Relaxed surfaces of Bi4O4Se3 (Amm2)

Miller indices refer to the conventional cell with roughly a = 8.4 Å, b = 4.0 Å, c = 13.3 Å. A slab's termination, or an adsorbate's site, needn't be the most stable one. Unless it was free, the lattice is the bulk crystal's, which may come from another functional.

A (213) slab (20 Bi, 20 O and 15 Se atoms), relaxed in r2SCAN+rVV10 with the first 20 atoms held:
55
Lattice="8.8221 0 0 -3.6154 10.1818 0 0 0 26.0011" pbc="T T F"
Bi -2.438 8.483 10.862
Se 3.482 9.467 11.594
Bi 6.775 4.954 12.015
Bi 4.172 0.099 12.18
O 3.133 2.22 12.535
O 4.461 4.684 12.508
Se 0.879 5.783 12.579
O -1.758 9.91 12.602
O 6.04 7.155 12.757
Se 6.555 1.973 12.887
Bi 1.007 1.803 13.13
Bi 3.781 6.806 13.255
Se 0.879 7.791 13.986
Bi 4.172 3.277 14.407
Bi -2.047 8.604 14.573
O 0.529 0.543 14.928
O 1.858 3.008 14.9
Se 7.097 4.107 14.972
O 4.461 8.233 14.995
O 3.436 5.479 15.149
Bi 0.283 3.502 7.62
Bi 3.059 8.325 7.61
Se -2.647 8.876 7.629
O -0.555 5.492 7.84
O 6.91 3.177 7.917
Se 2.782 5.155 7.938
O 0.918 8.071 7.924
O 5.996 0.07 8.322
Bi 6.172 5.206 8.414
Bi 0.149 10.061 8.506
Se 0.708 0.732 8.902
Bi 0.584 6.505 9.449
Bi 6.666 1.736 9.704
O 4.391 1.481 10.136
Se 3.527 7.425 10.146
O 5.703 4 10.177
O -1.756 6.348 10.182
Se 0.391 3.464 10.356
O -0.194 8.984 10.355
Bi 3.581 3.526 10.741
Se 4.025 0.169 15.471
Bi 7.185 0.108 15.57
Bi 1.099 5.201 15.729
Se -1.75 6.385 16.503
Bi 1.37 1.744 16.75
Bi 4.11 6.914 16.966
O 8.004 1.521 17.056
O 1.756 6.79 17.172
O 0.667 3.765 17.322
O 3.082 9.114 17.319
Se 4.403 2.723 17.494
Bi 7.224 3.493 17.631
Se -2.189 8.668 17.676
Bi 1.045 8.701 17.695
Se 4.333 4.645 18.884

A (113) slab (16 Bi, 16 O and 12 Se atoms), relaxed in r2SCAN+rVV10 with the first 16 atoms held:
44
Lattice="8.8221 0 0 2.6033 8.8355 0 0 0 25.3762" pbc="T T F"
O 4.461 3.799 10.726
Bi 3.611 5.939 10.673
Bi 6.775 7.705 11.503
O 3.436 1.189 11.621
Se 9.701 8.656 11.822
O 4.461 7.579 12.05
Bi 1.178 0.988 12.195
Se 7.097 2.134 12.632
O 3.133 5.214 12.744
Bi 4.172 3.076 12.977
Se 6.555 5.072 13.149
Bi 9.829 4.974 13.43
O 1.858 2.833 13.483
Bi 4.172 6.739 14.26
O 0.833 0.224 14.378
Se 7.097 7.69 14.579
O 8.391 7.123 7.452
Bi 9.429 5.239 7.692
Se 3.102 6.266 7.653
O 6.908 4.797 8.037
Bi 6.263 6.814 7.959
Se 0.954 0.522 8.876
Bi 9.376 8.695 8.966
O 5.983 1.982 9.203
O 7.118 8.563 9.446
Bi 3.813 1.91 9.525
Se 9.631 2.808 9.713
Bi 6.752 3.909 10.017
O 5.787 6.274 10.042
Se 9.241 5.943 10.371
O 10.674 6.555 14.845
Bi 7.335 0.147 15.104
Se 4.517 1.262 15.409
O 9.304 4.302 15.46
Bi 1.5 1.923 15.764
Bi 7.158 3.97 15.914
Se 4.007 4.135 15.936
O 8.111 1.923 16.127
Bi 10.217 5.835 16.874
O 9.42 7.865 16.95
O 7.88 5.563 17.286
Bi 7.168 7.607 17.342
Se 4.319 7.004 17.357
Se 1.753 0.395 18.209

A (115) slab (20 Bi, 20 O and 15 Se atoms), relaxed in r2SCAN+rVV10 with the first 22 atoms held:
55
Lattice="9.2111 0 0 -4.1557 11.0366 0 0 0 24.5251" pbc="T T F"
Se 1.56 4.741 10.403
Se 4.224 6.177 10.567
O -2.044 10.472 10.727
Bi 1.281 1.622 10.756
O 8.53 0.34 10.938
Bi 5.15 9.124 10.953
O 5.887 1.1 11.458
Bi 5.055 3.179 11.63
Se -2.322 6.747 11.896
O 3.243 1.817 12.036
Bi -0.026 10.644 12.083
Se -0.103 7.583 12.517
Se 2.562 9.02 12.681
O 0.45 2.278 12.841
Bi -0.381 4.464 12.87
Bi 7.643 0.93 13.067
O 6.868 3.182 13.052
O 4.224 3.942 13.572
Bi 3.393 6.022 13.744
Se 5.227 9.59 14.01
Bi 2.468 2.45 14.197
O 1.58 4.659 14.15
O 5.119 6.499 7.388
Bi 4.277 8.454 7.489
Se 0.737 0.682 7.743
O 2.495 7.331 7.856
Bi 3.604 5.08 8.077
Se 2.919 1.815 8.157
Se 5.588 3.236 8.553
Bi -1.345 9.967 8.671
O -0.525 7.706 8.899
Bi -2.246 6.358 9.049
O -3.169 8.497 8.984
O 3.501 9.349 9.386
Bi 6.761 0.381 9.55
Bi 1.487 7.799 9.747
Se -0.656 3.858 9.799
O 0.812 10.091 9.898
Se -1.717 10.42 14.658
Se 5.058 0.863 14.783
O -1.082 5.134 15.037
Bi -1.846 7.339 15.104
Bi 5.804 3.603 15.179
O 5.132 6.071 15.164
O 2.554 6.8 15.627
Bi 1.648 8.813 15.611
Se 7.797 1.431 16.193
Bi 0.813 5.159 16.201
O 0.029 7.476 16.207
Se 0.758 2.305 16.734
Bi 5.22 10.044 16.717
Se 3.533 3.74 16.908
O 6.123 7.97 16.879
O 3.436 8.835 16.968
Bi 4.314 6.698 17.07

A (100) slab (16 Bi, 16 O and 12 Se atoms), relaxed in r2SCAN+rVV10 with the first 22 atoms held:
44
Lattice="3.913 0 0 0 13.1726 0 0 0 31.1993" pbc="T T F"
O 0 1.133 11.626
O 1.956 7.719 11.626
Bi 1.956 2.489 11.688
Bi 0 9.075 11.688
O 1.956 1.097 13.628
Se 0 3.938 13.628
Bi 1.956 6.58 13.628
O 0 7.683 13.628
Se 1.956 10.524 13.628
Bi 0 13.166 13.628
O 0 1.133 15.631
Bi 1.956 2.489 15.569
O 1.956 7.719 15.631
Bi 0 9.075 15.569
Se 0 4.664 16.572
Se 1.956 11.25 16.572
Bi 0 0.222 17.798
O 1.956 1.504 17.798
Bi 1.956 6.808 17.798
O 0 8.09 17.798
Se 0 4.664 19.023
Se 1.956 11.25 19.023
O 1.956 7.867 7.405
Bi 0 9.012 7.434
Se 1.956 11.266 8.055
Se 0 4.828 8.204
Bi 1.956 6.678 9.258
O 0 8.275 9.399
Bi 0 0.346 9.596
O 1.956 1.457 9.683
Se 1.956 11.275 10.456
Se 0 4.539 10.617
O 0 1.204 19.796
O 1.956 7.671 19.923
Bi 1.956 2.36 19.99
Bi 0 9.059 20.372
Bi 1.956 6.227 21.482
Bi 0 12.621 21.641
O 1.956 0.766 21.685
O 0 7.253 21.804
Se 1.956 10.306 22.223
Se 0 3.563 22.426
O 0 0.41 23.554
Bi 1.956 1.704 23.599

A (215) slab (24 Bi, 24 O and 18 Se atoms), relaxed in r2SCAN+rVV10 with the first 24 atoms held:
66
Lattice="10.8046 0 0 -5.0184 10.2759 0 0 0 26.1092" pbc="T T F"
Se 6.061 1.47 11.137
Se 4.941 6.291 11.101
Bi 3.326 0.219 11.941
O -2.921 8.455 11.941
O -0.539 3.388 12.018
O -1.752 5.911 11.953
Bi 8.026 3.92 12.11
Bi 0.594 5.482 12.075
Se 3.048 7.357 12.239
O 1.005 0.894 12.252
Bi 5.656 9.125 12.278
Se 4.232 2.965 13.037
Se 0.334 8.42 13.072
O 8.344 2.585 13.888
O 7.175 5.129 13.877
Bi -2.401 7.169 13.877
O 9.557 0.062 13.953
Bi 7.317 0.593 14.046
Bi -0.114 2.156 14.011
Se 2.34 4.031 14.175
Bi 4.947 5.799 14.214
O 6.083 7.844 14.187
Se -0.374 5.094 15.008
Se -1.495 9.915 14.972
Se 0.898 2.726 7.285
O 4.632 2.218 8.163
Se -1.223 3.56 8.171
Bi 3.571 0.356 8.312
O 3.427 4.936 8.269
O 0.664 10.022 8.253
Bi 6.784 1.748 8.447
Bi 1.257 5.348 8.382
Bi 4.494 6.824 8.417
O 2.488 7.415 8.723
Se 6.78 4.629 9.141
Se 5.739 9.575 9.052
Bi 4.069 3.547 9.863
Bi 1.27 8.728 10.01
O -1.206 9.249 10.03
Se 8.814 0.249 10.147
O 2.814 1.476 10.068
O 0.031 6.753 10.077
Bi 0.508 2.191 10.218
Bi -2.12 7.235 10.229
O 1.557 4.3 10.27
Bi 7.633 3.819 15.748
O 6.528 1.773 15.791
O 2.627 9.583 15.833
O 3.868 6.971 15.936
Bi 1.558 7.587 15.927
Se 1.579 0.772 16.123
O 5.413 4.49 16.067
Bi 4.117 2.601 16.224
Bi 5.043 9.163 16.16
Se 9.738 1.871 16.994
Se -2.256 6.593 16.982
O 0.651 8.915 17.427
Bi 6.927 0.457 17.623
O 2.825 3.743 17.57
Bi 0.84 4.341 17.559
O 1.786 6.258 17.638
Bi -1.39 9.522 17.701
O 4.691 1.136 17.851
Bi 4.06 6.122 17.929
Se 6.644 7.583 18.067
Se 3.851 8.716 18.809

A (113) slab (16 Bi, 16 O and 12 Se atoms), relaxed in r2SCAN+rVV10 with the first 18 atoms held:
44
Lattice="8.8221 0 0 2.6033 8.8355 0 0 0 24.7113" pbc="T T F"
Se 9.701 8.656 10.306
O 4.461 7.579 10.534
Bi 1.178 0.988 10.679
Se 7.097 2.134 11.116
O 3.133 5.214 11.228
Bi 4.172 3.076 11.461
Se 6.555 5.072 11.634
Bi 9.829 4.974 11.914
O 1.858 2.833 11.967
Bi 4.172 6.739 12.744
O 0.833 0.224 12.862
Se 7.097 7.69 13.063
O 10.68 6.613 13.291
Bi 7.397 0.023 13.436
Se 4.494 1.168 13.873
O 9.351 4.248 13.985
Bi 1.569 2.11 14.218
Se 3.952 4.106 14.391
Bi 6.711 0.048 7.591
Se 0.966 0.635 7.606
O 6.021 2.086 7.801
O 7.161 8.69 7.915
Bi 3.765 1.92 8.033
Se 9.594 3.002 8.18
O 5.702 6.085 8.503
Se 9.14 6.041 8.81
Bi 6.771 3.96 8.856
Bi 3.671 5.972 9.182
O 4.435 3.803 9.287
Bi 6.787 7.49 9.739
O 3.417 1.336 10.094
O 8.03 1.901 14.705
Bi 7.206 4.271 14.706
Bi 10.306 5.665 15.527
O 9.563 8.331 15.573
O 8.137 5.876 15.814
Se 4.481 6.746 15.873
Bi 7.306 8.026 15.951
Se 1.77 0.203 16.604
O 6.7 3.416 16.608
Bi 7.601 1.355 16.771
O 5.305 1.215 17.073
Bi 4.547 3.183 17.051
Se 1.477 3.264 17.057

A (011) slab (12 Bi, 12 O and 9 Se atoms), relaxed in r2SCAN+rVV10 with the first 11 atoms held:
33
Lattice="6.8707 0 0 0 8.3386 0 0 0 24.5481" pbc="T T F"
Bi 5.75 0 10.981
Bi 5.969 4.169 11.046
O 6.843 2.002 11.305
O 6.843 6.336 11.305
Se 2.661 0 12.104
Se 3.357 2.943 12.311
Se 3.357 5.395 12.311
O 6.251 0 13.171
O 6.641 4.169 13.286
Bi 0.715 1.94 13.567
Bi 0.715 6.398 13.567
Bi 0.029 0 7.365
Bi 6.816 4.169 7.52
O 0.851 2.049 7.791
O 0.851 6.289 7.791
Se 4.287 0 8.227
Se 4.534 2.829 8.52
Se 4.534 5.51 8.52
O 0.612 0 9.445
O 0.859 4.169 9.534
Bi 1.796 1.986 9.765
Bi 1.796 6.353 9.765
Bi 4.595 0 14.819
Bi 4.848 4.169 14.77
O 5.707 2.005 15.067
O 5.707 6.334 15.067
Se 1.482 0 16
Se 2.181 2.973 16.215
Se 2.181 5.366 16.215
O 5.85 4.169 16.698
O 5.267 0 16.847
Bi 6.501 1.981 17.078
Bi 6.501 6.358 17.078

A (102) slab (8 Bi, 8 O and 6 Se atoms), relaxed in r2SCAN+rVV10 with the first 10 atoms held:
22
Lattice="3.913 0 0 1.9565 10.626 0 0 0 23.7449" pbc="T T F"
O 1.956 3.213 9.712
Bi 1.956 0.948 10.341
Bi 3.913 4.102 10.738
Se 1.956 6.523 10.672
O 3.913 1.743 11.346
O 3.913 10.438 12.399
Bi 3.913 8.161 12.746
Se 1.956 4.663 13.067
Bi 3.913 0.604 13.501
O 1.956 8.845 13.611
O 1.956 6.024 7.391
Bi 1.956 3.888 7.634
Se 3.913 0.786 7.963
O 3.913 4.544 8.427
Bi 3.913 6.92 8.364
Se 1.956 9.305 9.163
Se 1.956 2.711 14.527
O 3.913 7.344 14.791
Bi 3.913 5.257 15.456
Bi 1.956 8.398 15.839
Se 3.913 10.493 15.923
O 1.956 5.994 16.287

A (010) slab (24 Bi, 24 O and 18 Se atoms), relaxed in r2SCAN+rVV10 with the first 22 atoms held:
66
Lattice="8.3386 0 0 0 13.1726 0 0 0 24.2424" pbc="T T F"
Bi 0 0.006 11.143
Bi 1.94 4.097 11.143
Bi 6.398 4.097 11.143
O 4.169 5.083 11.143
O 0 5.49 11.143
Se 2.943 8.509 11.143
Se 5.395 8.509 11.143
Se 0 9.235 11.143
O 2.002 12.04 11.143
O 6.336 12.04 11.143
Bi 4.169 12.951 11.143
Se 2.943 1.922 13.099
Se 5.395 1.922 13.099
Se 0 2.648 13.099
O 2.002 5.453 13.099
O 6.336 5.453 13.099
Bi 4.169 6.364 13.099
Bi 0 6.593 13.099
Bi 1.94 10.683 13.099
Bi 6.398 10.683 13.099
O 4.169 11.669 13.099
O 0 12.076 13.099
Se 0 9.655 7.05
Bi 0 12.42 7.005
Se 2.96 8.435 7.132
Se 5.378 8.435 7.132
O 0 5.5 7.239
Bi 1.947 4.265 7.341
Bi 6.392 4.265 7.341
O 2.22 11.985 7.296
O 6.118 11.985 7.296
Bi 4.169 12.946 7.385
O 4.169 4.95 7.536
Se 0 2.482 8.565
Se 2.95 2.04 8.997
Se 5.389 2.04 8.997
Bi 4.169 6.539 9.002
Bi 1.984 10.545 8.997
Bi 6.355 10.545 8.997
O 1.919 5.422 9.135
O 6.42 5.422 9.135
Bi 0 6.614 9.095
O 0 12.118 9.093
O 4.169 11.78 9.167
Bi 0 0.028 15.147
O 4.169 5.194 15.075
O 0 5.532 15.149
O 1.919 12.008 15.107
O 6.42 12.008 15.107
Bi 1.984 3.959 15.245
Bi 6.355 3.959 15.245
Se 2.95 8.626 15.246
Se 5.389 8.626 15.246
Bi 4.169 13.126 15.241
Se 0 9.068 15.677
O 4.169 11.536 16.706
O 2.22 5.398 16.946
O 6.118 5.398 16.946
Bi 4.169 6.36 16.858
Bi 1.947 10.851 16.901
Bi 6.392 10.851 16.901
O 0 12.086 17.004
Se 2.96 1.849 17.111
Se 5.378 1.849 17.111
Se 0 3.069 17.193
Bi 0 5.833 17.238

A (213) slab (40 Bi, 40 O and 30 Se atoms), relaxed in r2SCAN+rVV10 with the first 40 atoms held:
110
Lattice="10.8046 0 0 -4.9005 16.6271 0 0 0 26.4223" pbc="T T F"
Bi 5.022 3.747 11.159
Bi -2.83 12.06 11.159
Bi 0.957 7.772 11.284
Bi 3.909 16.086 11.284
Se -0.096 1.864 12.015
Se 2.856 10.178 12.015
Bi 5.353 0.271 12.436
Bi -2.5 8.585 12.436
Bi 1.649 4.349 12.602
Bi 4.601 12.662 12.602
O 5.873 2.542 12.929
O -1.979 10.856 12.929
O 3.996 4.619 12.956
Se 8.108 5.551 13.001
O 2.074 6.654 13.023
O 6.948 12.932 12.956
Se 0.255 13.864 13.001
O 5.026 14.967 13.023
O 7.674 0.228 13.178
O -0.179 8.541 13.178
Se 2.618 1.476 13.308
Se 5.57 9.789 13.308
Bi 4.314 6.761 13.552
Bi -3.539 15.075 13.552
Bi 8.101 2.473 13.676
Bi 0.248 10.786 13.676
Se -0.805 4.879 14.407
Se 2.147 13.192 14.407
Bi 4.644 3.285 14.829
Bi -3.208 11.599 14.829
Bi 0.941 7.363 14.994
Bi 3.893 15.677 14.994
O 5.165 5.556 15.321
O 3.287 7.633 15.349
O -2.688 13.87 15.321
O -4.566 15.947 15.349
Se 4.447 0.251 15.393
O 9.218 1.355 15.416
Se 7.399 8.565 15.393
O 1.365 9.668 15.416
Se -0.597 12.514 7.648
Bi 9.719 2.683 8.032
Bi 6.175 6.813 8.041
Bi 2.03 10.879 8.025
Se -2.863 11.957 7.984
Bi -1.663 15.309 7.972
Se 4.288 16.156 8.045
Se 1.415 7.801 8.075
O 3.642 0.814 8.308
O -0.556 4.765 8.342
O 8.308 7.005 8.276
O 6.53 8.985 8.343
O 2.421 13.018 8.325
O 0.501 15.388 8.258
Se 6.893 3.911 8.352
O 4.049 10.943 8.738
Bi 5.815 0.816 8.84
O 0.989 2.642 8.753
Bi -2.137 9.142 8.787
Bi 1.565 4.795 8.917
Bi 4.564 13.131 8.929
Se 3.432 7.363 9.335
Se -4.483 15.754 9.288
Bi 8.927 5.653 9.915
Bi 1.114 13.963 9.872
Bi 2.3 1.445 10.111
Bi 5.29 9.713 10.142
Se 0.889 10.816 10.508
O 4.805 1.572 10.613
Se 8.776 2.515 10.581
O 2.842 3.655 10.575
O -1.262 7.803 10.647
O 7.736 9.855 10.625
O 5.773 11.996 10.641
O 1.681 16.141 10.612
Se -1.756 15.014 10.674
O 0.671 5.479 10.775
Se 6.09 6.739 10.789
O 3.578 13.823 10.758
O -0.825 11.519 15.472
O 6.922 3.102 15.558
Se 4.731 12.743 15.849
Se 1.733 4.515 15.907
Bi 3.707 9.811 15.926
Bi 0.632 1.486 16.007
Bi 7.471 5.614 16.164
Bi -0.337 13.803 16.151
Se 1.6 16.149 16.845
Se -1.185 7.783 17.037
Bi 4.225 6.471 17.206
Bi -3.72 14.664 17.165
Bi 0.464 10.406 17.311
Bi 7.976 2.144 17.351
O 4.77 8.661 17.436
O 1.659 0.2 17.489
O 8.7 4.317 17.552
O 2.645 10.653 17.619
O 1 12.726 17.591
O -0.27 2.338 17.783
O 6.288 6.362 17.752
O -1.564 14.734 17.75
Se 3.945 3.29 17.875
Se -3.217 11.503 17.887
Bi 3.759 0.301 18.043
Bi 6.894 8.888 18.026
Bi -0.063 4.382 18.074
Bi 3.052 12.783 18.117
Se 3.953 15.599 18.06
Se 1.08 7.609 18.176
Se 5.816 2.712 19.219

A (213) slab (64 Bi, 64 O and 48 Se atoms), relaxed in r2SCAN+rVV10 with the first 66 atoms held:
176
Lattice="10.8046 0 0 -4.9005 16.6271 0 0 0 33.5998" pbc="T T F"
Se 2.618 1.476 13.308
Se 5.57 9.789 13.308
Bi 4.314 6.761 13.552
Bi -3.539 15.075 13.552
Bi 8.101 2.473 13.676
Bi 0.248 10.786 13.676
Se -0.805 4.879 14.407
Se 2.147 13.192 14.407
Bi 4.644 3.285 14.829
Bi -3.208 11.599 14.829
Bi 0.941 7.363 14.994
Bi 3.893 15.677 14.994
O 5.165 5.556 15.321
O 3.287 7.633 15.349
O -2.688 13.87 15.321
O -4.566 15.947 15.349
Se 4.447 0.251 15.393
O 9.218 1.355 15.416
Se 7.399 8.565 15.393
O 1.365 9.668 15.416
O 6.965 3.242 15.571
O -0.887 11.556 15.571
Se 1.909 4.49 15.701
Se 4.861 12.804 15.701
Bi 0.653 1.462 15.944
Bi 3.605 9.775 15.944
Bi 7.392 5.487 16.069
Bi -0.46 13.801 16.069
Se -1.513 7.893 16.8
Se 1.439 16.206 16.8
Bi 3.936 6.3 17.221
Bi -3.917 14.613 17.221
Bi 8.085 2.064 17.387
Bi 0.232 10.377 17.387
O 1.504 0.257 17.714
O -0.374 2.334 17.741
O 4.456 8.571 17.714
O 2.578 10.647 17.741
Se 3.738 3.265 17.785
O 8.509 4.369 17.808
Se 6.69 11.579 17.785
O 0.657 12.682 17.808
O 6.257 6.256 17.963
O -1.596 14.57 17.963
Se 1.201 7.504 18.093
Se 4.153 15.818 18.093
Bi -0.055 4.476 18.337
Bi 2.897 12.79 18.337
Bi 3.732 0.188 18.461
Bi 6.684 8.501 18.461
Se 5.631 2.593 19.192
Se -2.222 10.907 19.192
Bi 0.275 1 19.614
Bi 3.227 9.314 19.614
Bi 7.376 5.078 19.779
Bi -0.476 13.392 19.779
O 0.795 3.271 20.106
O -1.082 5.348 20.134
O 3.748 11.585 20.106
O 1.87 13.661 20.134
Se 3.03 6.28 20.178
O 7.801 7.383 20.201
Se 5.982 14.593 20.178
O -0.052 15.696 20.201
O 2.596 0.957 20.356
O 5.548 9.27 20.356
Se -0.532 12.496 7.596
Bi -1.571 15.292 7.949
Bi 9.829 2.646 8.025
Bi 6.233 6.763 8.022
Se 1.465 7.806 8.037
Bi 2.112 10.868 7.981
Se -2.788 11.96 8.022
Se 4.358 16.138 8.006
O 0.588 15.372 8.234
O 3.74 0.801 8.311
Se 6.939 3.9 8.341
O -0.478 4.737 8.325
O 8.372 6.96 8.257
O 6.613 8.955 8.338
O 2.503 13.005 8.271
O 1.082 2.623 8.749
O 4.121 10.92 8.718
Bi 5.915 0.796 8.843
Bi -2.056 9.082 8.784
Bi 1.664 4.777 8.905
Bi 4.647 13.116 8.883
Se 3.499 7.363 9.286
Se -4.406 15.736 9.256
Bi 1.231 13.957 9.839
Bi 9.003 5.605 9.878
Bi 2.441 1.451 10.105
Bi 5.382 9.686 10.11
O 3.007 3.63 10.493
Se 0.97 10.809 10.473
O 4.918 1.55 10.62
Se 8.848 2.487 10.563
O -1.177 7.754 10.595
O 7.847 9.83 10.623
O 5.888 11.981 10.587
Se -1.718 14.964 10.633
O 1.779 16.092 10.579
O 0.745 5.489 10.726
O 3.648 13.833 10.679
Se 6.108 6.717 10.758
Bi -2.755 12.054 11.047
Bi 5.156 3.724 11.153
Bi 1.01 7.737 11.179
Bi 4.012 16.055 11.199
Se 2.915 10.216 11.934
Se -0.023 1.867 11.985
Bi 5.479 0.24 12.485
Bi -2.358 8.573 12.473
Bi 4.713 12.639 12.631
Bi 1.725 4.354 12.667
O 4.05 4.612 12.925
O -3.803 12.93 12.921
Se 0.239 13.771 12.949
O 5.914 2.454 12.987
Se 8.057 5.445 12.988
O 2.122 6.633 13.011
O -1.923 10.725 13.027
O 5.08 14.961 12.993
O 7.686 0.223 13.128
O -0.133 8.528 13.118
Se 8.374 2.156 20.443
Se 0.462 10.558 20.409
Bi 2.145 15.828 20.711
Bi -0.789 7.425 20.758
Bi 2.932 3.256 20.875
Bi 5.993 11.452 20.873
Se 4.934 5.605 21.524
Se -2.921 13.948 21.529
Bi 2.6 12.298 22.077
Bi -1.284 16.442 22.166
Bi 6.701 8.1 22.274
Bi -0.254 4.009 22.381
O 5.95 0.053 22.524
O 7.083 10.317 22.532
O 2.969 14.697 22.496
O -0.005 6.272 22.566
O -1.811 8.277 22.613
Se 2.281 9.382 22.626
Se 0.19 0.842 22.73
O 3.921 2.055 22.689
O 1.936 4.074 22.705
O 4.793 12.169 22.746
Bi 6.45 2.268 22.902
Se 7.571 5.123 23.068
Bi -1.494 10.513 23.18
Se -0.353 13.606 23.21
Bi 5.32 14.634 23.263
Bi 2.57 6.269 23.42
Se 4.349 8.616 24.082
O 7.755 1.146 24.241
Bi 2.077 15.584 24.344
Bi -0.917 7.1 24.412
Bi 5.923 11.264 24.571
Bi 3.378 2.788 24.651
O 5.522 3.068 24.729
O -0.457 9.284 24.697
O 6.587 13.41 24.7
O 3.866 5.133 24.803
O -2.495 11.384 24.868
O 4.221 15.507 24.874
O 1.253 7.201 24.958
Se -2.583 16.361 24.95
Bi 9.749 1.177 25.084
Se 1.989 12.405 25.107
Se -0.34 3.896 25.168
Bi 5.953 5.181 25.303
Se 6.663 8.009 25.278
Bi 1.643 9.402 25.278
Bi -2.161 13.473 25.32
Se 4.352 0.354 26
Se 3.808 11.766 26.502

A (010) slab (36 Bi, 36 O and 27 Se atoms), relaxed in r2SCAN+rVV10 with the first 33 atoms held:
99
Lattice="8.3386 0 0 0 13.1726 0 0 0 30.1119" pbc="T T F"
Se 2.943 1.922 13.099
Se 5.395 1.922 13.099
Se 0 2.648 13.099
O 2.002 5.453 13.099
O 6.336 5.453 13.099
Bi 4.169 6.364 13.099
Bi 0 6.593 13.099
Bi 1.94 10.683 13.099
Bi 6.398 10.683 13.099
O 4.169 11.669 13.099
O 0 12.076 13.099
Bi 0 0.006 15.056
Bi 1.94 4.097 15.056
Bi 6.398 4.097 15.056
O 4.169 5.083 15.056
O 0 5.49 15.056
Se 2.943 8.509 15.056
Se 5.395 8.509 15.056
Se 0 9.235 15.056
O 2.002 12.04 15.056
O 6.336 12.04 15.056
Bi 4.169 12.951 15.056
Se 2.943 1.922 17.012
Se 5.395 1.922 17.012
Se 0 2.648 17.012
O 2.002 5.453 17.012
O 6.336 5.453 17.012
Bi 4.169 6.364 17.012
Bi 0 6.593 17.012
Bi 1.94 10.683 17.012
Bi 6.398 10.683 17.012
O 4.169 11.669 17.012
O 0 12.076 17.012
Bi 0 12.379 7.028
Se 2.952 8.399 7.113
Se 5.386 8.399 7.113
Se 0 9.572 7.095
O 0 5.368 7.288
Bi 1.951 4.172 7.37
Bi 6.388 4.172 7.37
O 2.217 11.943 7.362
O 6.121 11.943 7.362
O 4.169 4.927 7.504
Bi 4.169 12.911 7.482
Se 0 2.238 8.358
Bi 4.169 6.547 8.916
Bi 1.972 10.46 9.037
Bi 6.366 10.46 9.037
Se 2.946 2.012 9.098
Se 5.393 2.012 9.098
Bi 0 6.535 9.126
O 0 11.99 9.123
O 1.935 5.346 9.159
O 6.404 5.346 9.159
O 4.169 11.724 9.246
O 0 5.484 11.104
Bi 0 13.075 11.081
Se 2.936 8.441 11.204
Se 5.403 8.441 11.204
Se 0 9.199 11.193
O 2.009 12.038 11.192
O 6.33 12.038 11.192
Bi 4.169 12.887 11.204
Bi 2.025 4.127 11.257
Bi 6.313 4.127 11.257
O 4.169 4.924 11.344
O 4.169 4.924 18.768
Bi 2.025 4.127 18.855
Bi 6.313 4.127 18.855
Se 2.936 8.441 18.908
Se 5.403 8.441 18.908
Se 0 9.199 18.919
O 2.009 12.038 18.92
O 6.33 12.038 18.92
Bi 4.169 12.887 18.908
O 0 5.484 19.008
Bi 0 13.075 19.031
O 4.169 11.724 20.866
Se 2.946 2.012 21.014
Se 5.393 2.012 21.014
O 1.935 5.346 20.953
O 6.404 5.346 20.953
Bi 0 6.535 20.985
O 0 11.99 20.989
Bi 1.972 10.46 21.075
Bi 6.366 10.46 21.075
Bi 4.169 6.547 21.196
Se 0 2.238 21.754
O 4.169 4.927 22.608
Bi 4.169 12.911 22.63
Bi 1.951 4.172 22.742
Bi 6.388 4.172 22.742
O 2.217 11.943 22.75
O 6.121 11.943 22.75
O 0 5.368 22.823
Se 2.952 8.399 22.999
Se 5.386 8.399 22.999
Se 0 9.572 23.016
Bi 0 12.379 23.084
